Relaxed structures: Pnma Co2Si(001) on P63mc AlN(11-20)

3 cells of Co2Si(001) on 2 of AlN(11-20), with [100] along [0001]; the film is strained by +3.6% and −2.1% in the plane and +0.0% along its normal. The learned potential PET-MAD placed the film on the substrate, for up to three pairs of terminations. DFT then relaxed up to 6 Å on each side of the interface, with the rest of the substrate held and the rest of the film rigid, and the same atoms of each slab alone.

The strained slab of Pnma Co2Si(001) alone (48 Co and 24 Si atoms), relaxed in r2SCAN+rVV10:
72
Lattice="4.9718 0 0 0 10.7442 0 0 0 25.92" pbc="T T F"
Co 3.589 0.719 6.578
Co 3.59 4.301 6.578
Co 3.589 7.882 6.578
Si 0.999 0.719 6.757
Si 0.999 4.301 6.757
Si 0.998 7.882 6.757
Co 2.248 2.51 7.556
Co 2.248 6.092 7.556
Co 2.248 9.673 7.556
Co 4.782 2.51 7.854
Co 4.782 6.091 7.854
Co 4.782 9.673 7.854
Si 3.557 0.719 8.774
Si 3.557 4.301 8.774
Si 3.557 7.882 8.774
Co 1.189 0.719 9.055
Co 1.189 4.301 9.055
Co 1.189 7.882 9.054
Co 2.837 2.51 9.932
Co 2.837 6.092 9.932
Co 2.837 9.673 9.932
Si 0.522 2.51 10.202
Si 0.522 6.091 10.202
Si 0.522 9.673 10.202
Co 4.296 0.719 10.997
Co 4.296 4.301 10.997
Co 4.296 7.882 10.997
Co 1.805 0.72 11.459
Co 1.805 4.301 11.459
Co 1.805 7.882 11.459
Si 3.042 2.509 12.211
Si 3.042 6.09 12.211
Si 3.042 9.672 12.211
Co 0.375 2.512 12.509
Co 0.375 6.093 12.509
Co 0.375 9.675 12.509
Co 3.667 0.715 13.412
Co 3.667 4.297 13.412
Co 3.667 7.878 13.412
Si 0.999 0.718 13.709
Si 0.999 4.299 13.709
Si 0.999 7.881 13.709
Co 2.215 2.509 14.453
Co 2.215 6.091 14.453
Co 2.215 9.672 14.453
Co 4.698 2.51 14.906
Co 4.698 6.091 14.906
Co 4.698 9.672 14.906
Si 3.513 0.719 15.697
Si 3.513 4.3 15.697
Si 3.513 7.882 15.697
Co 1.201 0.719 15.991
Co 1.201 4.301 15.991
Co 1.201 7.882 15.991
Co 2.86 2.509 16.836
Co 2.86 6.091 16.836
Co 2.86 9.672 16.836
Si 0.49 2.511 17.104
Si 0.49 6.092 17.104
Si 0.49 9.673 17.104
Co 4.275 0.719 17.995
Co 4.275 4.301 17.995
Co 4.275 7.882 17.995
Co 1.821 0.719 18.365
Co 1.821 4.3 18.365
Co 1.821 7.882 18.365
Si 3.13 2.51 19.116
Si 3.13 6.092 19.116
Si 3.13 9.673 19.116
Co 0.526 2.507 19.291
Co 0.526 6.089 19.291
Co 0.526 9.67 19.291
